Relaxed structures: Im-3m Nb(110) on R-3c CaCO3(0001)

11 cells of Nb(110) on 4 of CaCO3(0001), with [1-15] along [1-100]; the film is strained by +4.7% and −1.8% in the plane and −2.1% along its normal. The learned potential PET-MAD placed the film on the substrate, for up to three pairs of terminations. DFT then relaxed up to 6 Å on each side of the interface, with the rest of the substrate held and the rest of the film rigid, and the same atoms of each slab alone.

The interface (C28Ca28Nb55O84), relaxed in r2SCAN+rVV10:
195
Lattice="-7.5096 -4.3357 0 5.0064 -8.6714 0 0 0 43.2" pbc="T T F"
Ca 2.495 -10.011 7.183
O -0.975 -7.701 7.222
Ca -0.009 -5.676 7.183
O -3.478 -3.366 7.222
O 0.121 -10.382 7.543
O -2.382 -6.046 7.543
O 3.72 -7.646 7.698
C -2.137 -7.304 7.668
O 1.216 -3.31 7.698
C -4.64 -2.968 7.668
O 1.543 -8.08 7.812
C 2.522 -7.225 7.777
O 2.207 -5.974 7.76
O -0.96 -3.744 7.812
C 0.018 -2.89 7.777
O -0.296 -1.639 7.76
O -2.88 -8.118 8.28
O -5.383 -3.783 8.28
Ca -0.254 -8.81 9.142
Ca -2.757 -4.474 9.142
Ca -4.856 -8.603 9.214
Ca -7.359 -4.267 9.214
O 1.217 -10.196 10.425
O -1.286 -5.86 10.425
O 3.137 -9.053 10.548
O 0.649 -6.951 10.496
C 0.004 -5.836 10.496
O 0.634 -4.717 10.548
O -1.854 -2.615 10.496
C -2.499 -1.5 10.496
O -3.797 -10.125 10.648
O -6.3 -5.789 10.648
O -1.897 -11.267 10.721
C -2.518 -10.143 10.731
O -4.4 -6.931 10.721
C -5.022 -5.808 10.731
O -1.843 -9.059 10.818
O -4.346 -4.724 10.818
Ca -2.503 -7.226 12.007
Ca 2.503 -7.226 12.007
Ca -5.006 -2.891 12.007
Ca 0 -2.89 12.007
O -0.645 -9.789 13.405
O -3.716 -8.671 13.405
C 0 -8.671 13.405
O 1.291 -8.671 13.405
O -0.645 -7.553 13.405
O 4.361 -7.554 13.405
O -3.149 -5.454 13.405
O 1.858 -5.454 13.405
O -6.219 -4.336 13.405
C -2.503 -4.336 13.405
O -1.212 -4.336 13.405
C 2.503 -4.336 13.405
O -3.149 -3.218 13.405
O 1.858 -3.218 13.405
O -0.645 -1.118 13.405
C 0 0 13.405
Ca -2.503 -10.117 14.804
Ca -5.006 -5.781 14.804
Ca 0 -5.781 14.804
Ca -2.503 -1.445 14.804
O -1.291 -11.562 16.202
O 0.645 -10.444 16.202
O -1.858 -8.344 16.202
O 3.149 -8.344 16.202
O -3.794 -7.226 16.202
C -2.503 -7.226 16.202
O 1.212 -7.226 16.202
C 2.503 -7.226 16.202
O -1.858 -6.108 16.202
O 3.149 -6.108 16.202
O -4.361 -4.008 16.202
O 0.645 -4.008 16.202
C -5.006 -2.891 16.202
O -1.291 -2.89 16.202
C 0 -2.89 16.202
O 0.645 -1.773 16.202
Ca 0 -8.671 17.601
Ca -2.503 -4.336 17.601
Ca 2.503 -4.336 17.601
Ca 0 0 17.601
O -3.149 -11.234 18.999
C -2.503 -10.117 18.999
O -1.212 -10.117 18.999
O -3.149 -8.999 18.999
O 1.858 -8.999 18.999
O -5.652 -6.899 18.999
O -0.645 -6.899 18.999
C -5.006 -5.781 18.999
O -3.716 -5.781 18.999
C 0 -5.781 18.999
O 1.291 -5.781 18.999
O -5.652 -4.663 18.999
O -0.645 -4.663 18.999
O -3.149 -2.563 18.999
C -2.503 -1.445 18.999
O -1.212 -1.445 18.999
Ca 2.41 -7.255 20.384
Ca -0.101 -2.944 20.372
Ca -2.341 -7.219 20.489
Ca -4.87 -2.846 20.512
O 0.247 -7.524 21.461
O -2.221 -3.034 21.509
C -0.104 -8.73 21.746
O -4.191 -7.627 21.717
O -1.677 -5.195 21.685
C -2.569 -4.262 21.672
O -1.657 -12.129 21.759
O -1.351 -9.045 21.804
C -4.999 -8.594 21.808
O 2.875 -5.49 21.845
C 4.95 -8.674 21.86
O -3.808 -4.547 21.899
O 0.209 -1.256 21.932
O 0.787 -9.634 22.005
O 3.72 -8.299 22.019
O 1.249 -3.978 21.954
Ca 0.319 -5.745 23.138
Ca -2.854 -10.669 23.215
Ca -5.516 -6.208 23.271
Ca -2.174 -1.404 23.373
O -1.466 -7.021 23.864
O 1.614 -7.466 24.001
O -0.851 -3.383 23.999
C -2.574 -7.585 24.185
O -3.633 -6.895 24.27
Ca -2.648 -4.758 24.272
Ca -0.133 -9.008 24.514
O -2.572 -8.835 24.5
O -3.827 -2.494 24.629
O -1.129 -11.318 24.716
O -4.846 -4.562 24.748
C 2.083 -6.753 25.079
O 1.628 -5.408 25.062
C -4.945 -3.231 25.104
O 3.49 -6.767 25.177
C -0.362 -3.334 25.248
O 0.826 -2.614 25.237
O 3.19 -9.572 25.612
Nb -3.384 -9.562 26.782
Nb -3.216 -2.088 26.754
Nb -1.359 -11.454 26.923
Nb 2.834 -7.948 26.902
Nb -5.475 -7.72 26.861
Nb 0.788 -6.063 26.936
Nb -0.184 -1.4 26.885
Nb -4.485 -4.827 26.957
Nb -1.268 -4.104 27.086
Nb -2.375 -6.729 27.216
Nb -0.285 -8.834 27.42
Nb 2.43 -5.651 29.15
Nb -3.039 -11.965 29.179
Nb 0.165 -11.209 29.242
Nb -3.999 -7.218 29.237
Nb -6.047 -5.268 29.194
Nb 0.388 -3.666 29.175
Nb -1.659 -1.695 29.209
Nb -1.963 -9.247 29.298
Nb 1.321 -8.398 29.321
Nb -0.789 -6.409 29.327
Nb -2.87 -4.453 29.317
Nb -1.46 -11.564 31.499
Nb -3.508 -9.594 31.499
Nb -0.323 -8.805 31.499
Nb 2.863 -8.017 31.499
Nb -5.556 -7.623 31.499
Nb -2.37 -6.835 31.499
Nb 0.815 -6.046 31.499
Nb -4.419 -4.864 31.499
Nb -1.233 -4.076 31.499
Nb -3.281 -2.105 31.499
Nb -0.095 -1.317 31.499
Nb -3.055 -11.959 33.802
Nb 0.131 -11.171 33.802
Nb -1.917 -9.2 33.802
Nb 1.269 -8.412 33.802
Nb -3.965 -7.229 33.802
Nb -0.779 -6.441 33.802
Nb 2.407 -5.652 33.802
Nb -6.013 -5.258 33.802
Nb -2.827 -4.47 33.802
Nb 0.359 -3.682 33.802
Nb -1.689 -1.711 33.802
Nb -1.464 -11.563 35.982
Nb -3.512 -9.592 35.982
Nb -0.326 -8.804 35.982
Nb 2.86 -8.016 35.982
Nb -5.56 -7.622 35.982
Nb -2.374 -6.833 35.982
Nb 0.812 -6.045 35.982
Nb -4.422 -4.863 35.982
Nb -1.236 -4.074 35.982
Nb -3.284 -2.103 35.982
Nb -0.098 -1.315 35.982

The strained slab of Im-3m Nb(110) alone (Nb55), relaxed in r2SCAN+rVV10:
55
Lattice="-7.5096 -4.3357 0 5.0064 -8.6714 0 0 0 22.4" pbc="T T F"
Nb -1.398 -11.544 6.72
Nb -3.444 -9.568 6.721
Nb -0.259 -8.78 6.721
Nb 2.927 -7.996 6.72
Nb -5.492 -7.597 6.722
Nb -2.307 -6.813 6.72
Nb 0.878 -6.023 6.722
Nb -4.357 -4.838 6.72
Nb -1.168 -4.05 6.722
Nb -3.217 -2.084 6.72
Nb -0.032 -1.295 6.718
Nb -2.975 -11.93 8.899
Nb 0.21 -11.141 8.899
Nb -1.838 -9.169 8.899
Nb 1.348 -8.382 8.9
Nb -3.885 -7.198 8.901
Nb -0.699 -6.411 8.9
Nb 2.487 -5.622 8.9
Nb -5.934 -5.228 8.9
Nb -2.748 -4.44 8.9
Nb 0.439 -3.651 8.901
Nb -1.611 -1.681 8.9
Nb -1.371 -11.535 11.2
Nb -3.419 -9.564 11.2
Nb -0.234 -8.776 11.2
Nb 2.952 -7.988 11.2
Nb -5.468 -7.593 11.2
Nb -2.282 -6.805 11.2
Nb 0.904 -6.017 11.2
Nb -4.33 -4.835 11.2
Nb -1.144 -4.046 11.2
Nb -3.192 -2.075 11.2
Nb -0.006 -1.287 11.2
Nb -2.966 -11.93 13.502
Nb 0.22 -11.141 13.502
Nb -1.828 -9.171 13.502
Nb 1.358 -8.382 13.502
Nb -3.876 -7.2 13.502
Nb -0.69 -6.411 13.502
Nb 2.496 -5.623 13.502
Nb -5.924 -5.229 13.502
Nb -2.738 -4.441 13.502
Nb 0.448 -3.652 13.502
Nb -1.6 -1.682 13.502
Nb -1.375 -11.534 15.682
Nb -3.423 -9.563 15.682
Nb -0.237 -8.775 15.682
Nb 2.949 -7.986 15.682
Nb -5.471 -7.592 15.682
Nb -2.285 -6.804 15.682
Nb 0.901 -6.016 15.682
Nb -4.333 -4.833 15.682
Nb -1.147 -4.045 15.682
Nb -3.195 -2.074 15.682
Nb -0.009 -1.286 15.682

The interface (C28Ca28Nb55O84), relaxed in r2SCAN+rVV10:
195
Lattice="-7.5096 -4.3357 0 5.0064 -8.6714 0 0 0 44.8" pbc="T T F"
O -1.289 -7.001 7.232
O -3.792 -2.665 7.232
O -2.716 -8.713 7.345
C -2.481 -7.444 7.328
O -5.22 -4.378 7.345
C -4.984 -3.108 7.328
O -0.98 -10.977 7.517
O -3.483 -6.641 7.517
Ca -0.347 -8.875 8.288
Ca -2.85 -4.539 8.288
Ca -2.186 -12.773 8.545
Ca -4.689 -8.437 8.545
O 3.209 -8.986 9.49
O 0.706 -4.651 9.49
C 2.5 -10.065 9.652
O 0.56 -6.883 9.668
C -0.003 -5.729 9.652
O -1.943 -2.547 9.668
O -3.84 -10.155 9.818
O 1.229 -9.945 9.832
O -6.343 -5.82 9.818
O -1.275 -5.609 9.832
C -2.567 -10.126 10.013
O -1.935 -9.013 10.021
C -5.07 -5.79 10.013
O -4.438 -4.677 10.021
O -1.938 -11.229 10.177
O -4.442 -6.893 10.177
Ca 2.434 -7.308 11.146
Ca -0.069 -2.973 11.146
Ca 0.076 -11.481 11.291
Ca -2.427 -7.145 11.291
O -0.645 -9.789 12.652
O -3.716 -8.671 12.652
C 0 -8.671 12.652
O 1.291 -8.671 12.652
O -0.645 -7.553 12.652
O 4.361 -7.554 12.652
O -3.149 -5.454 12.652
O 1.858 -5.454 12.652
O -6.219 -4.336 12.652
C -2.503 -4.336 12.652
O -1.212 -4.336 12.652
C 2.503 -4.336 12.652
O -3.149 -3.218 12.652
O 1.858 -3.218 12.652
O -0.645 -1.118 12.652
C 0 0 12.652
Ca -2.503 -10.117 14.051
Ca -5.006 -5.781 14.051
Ca 0 -5.781 14.051
Ca -2.503 -1.445 14.051
O -1.291 -11.562 15.449
O 0.645 -10.444 15.449
O -1.858 -8.344 15.449
O 3.149 -8.344 15.449
O -3.794 -7.226 15.449
C -2.503 -7.226 15.449
O 1.212 -7.226 15.449
C 2.503 -7.226 15.449
O -1.858 -6.108 15.449
O 3.149 -6.108 15.449
O -4.361 -4.008 15.449
O 0.645 -4.008 15.449
C -5.006 -2.891 15.449
O -1.291 -2.89 15.449
C 0 -2.89 15.449
O 0.645 -1.773 15.449
Ca 0 -8.671 16.848
Ca -2.503 -4.336 16.848
Ca 2.503 -4.336 16.848
Ca 0 0 16.848
O -3.149 -11.234 18.246
C -2.503 -10.117 18.246
O -1.212 -10.117 18.246
O -3.149 -8.999 18.246
O 1.858 -8.999 18.246
O -5.652 -6.899 18.246
O -0.645 -6.899 18.246
C -5.006 -5.781 18.246
O -3.716 -5.781 18.246
C 0 -5.781 18.246
O 1.291 -5.781 18.246
O -5.652 -4.663 18.246
O -0.645 -4.663 18.246
O -3.149 -2.563 18.246
C -2.503 -1.445 18.246
O -1.212 -1.445 18.246
Ca -2.503 -7.226 19.645
Ca 2.503 -7.226 19.645
Ca -5.006 -2.891 19.645
Ca 0 -2.89 19.645
O 1.247 -4.463 20.848
O -1.938 -11.883 20.901
C -4.983 -8.688 20.957
O -1.234 -8.658 21.037
C 4.936 -8.66 20.997
O -4.44 -7.522 20.956
O -1.842 -5.468 21.048
O -3.754 -4.314 21.044
O 0.581 -1.097 20.972
O -4.266 -9.753 21.057
O 0.679 -9.795 21.076
C 0.049 -8.667 21.1
O 3.658 -8.666 21.119
C -2.468 -4.348 21.085
O 0.708 -7.565 21.193
O -1.793 -3.25 21.157
Ca -5.12 -5.728 22.343
Ca -2.374 -10.185 22.432
Ca 0.052 -5.639 22.457
Ca -2.502 -1.502 22.55
O 1.155 -3.201 23.393
O -3.078 -8.303 23.586
O -3.257 -6.089 23.625
O -5.798 -3.744 23.594
C -2.532 -7.151 23.675
C 0.022 -11.434 23.814
O -0.427 -10.228 23.81
O -1.257 -7.035 23.83
C -0.064 -2.997 23.783
O 3.828 -7.031 23.93
O -0.511 -1.793 23.854
C 2.589 -7.282 24.026
O -0.81 -4.008 24.039
O -3.728 -2.981 23.985
O 2.189 -8.503 24.13
O 1.695 -6.339 24.067
Ca -4.933 -8.588 24.918
Ca 0.114 -8.339 25.136
Ca -7.336 -4.405 25.267
Ca -2.767 -4.601 25.351
O -5.117 -4.882 26.227
O -3.686 -6.69 26.291
O 1.541 -2.687 26.258
O -2.076 -11.161 26.386
O -3.798 -9.652 26.447
O -1.633 -8.917 26.397
C -4.932 -6.186 26.653
C -2.495 -9.918 26.75
Nb -3.111 -6.596 28.333
Nb 1.173 -3.093 28.275
Nb -2.196 -11.486 28.431
Nb -4.361 -9.557 28.444
Nb -1.096 -8.641 28.375
Nb -5.092 -4.683 28.386
Nb 1 -10.479 28.638
Nb 2.04 -7.873 28.569
Nb 0.027 -5.898 28.583
Nb -1.942 -3.93 28.676
Nb -0.819 -1.2 28.679
Nb -2.717 -9.032 30.733
Nb -4.713 -7.067 30.686
Nb -6.741 -5.084 30.747
Nb -0.623 -10.998 30.754
Nb 0.493 -8.227 30.787
Nb 3.683 -7.442 30.775
Nb -1.565 -6.31 30.771
Nb 1.621 -5.465 30.787
Nb -3.572 -4.302 30.779
Nb -0.375 -3.52 30.786
Nb -2.439 -1.52 30.799
Nb -2.23 -11.393 33.024
Nb 0.956 -10.605 33.024
Nb -4.278 -9.422 33.024
Nb -1.092 -8.634 33.024
Nb 2.094 -7.846 33.024
Nb -3.14 -6.663 33.024
Nb 0.046 -5.875 33.024
Nb -5.188 -4.692 33.024
Nb -2.002 -3.904 33.024
Nb 1.184 -3.116 33.024
Nb -0.864 -1.145 33.024
Nb -0.638 -10.999 35.326
Nb -2.686 -9.028 35.326
Nb 0.5 -8.24 35.326
Nb 3.686 -7.452 35.326
Nb -4.734 -7.058 35.326
Nb -1.548 -6.269 35.326
Nb 1.637 -5.481 35.326
Nb -6.782 -5.087 35.326
Nb -3.597 -4.299 35.326
Nb -0.411 -3.51 35.326
Nb -2.459 -1.539 35.326
Nb -2.233 -11.392 37.506
Nb 0.953 -10.604 37.506
Nb -4.281 -9.421 37.506
Nb -1.095 -8.633 37.506
Nb 2.091 -7.844 37.506
Nb -3.143 -6.662 37.506
Nb 0.043 -5.874 37.506
Nb -5.191 -4.691 37.506
Nb -2.005 -3.903 37.506
Nb 1.18 -3.115 37.506
Nb -0.868 -1.144 37.506
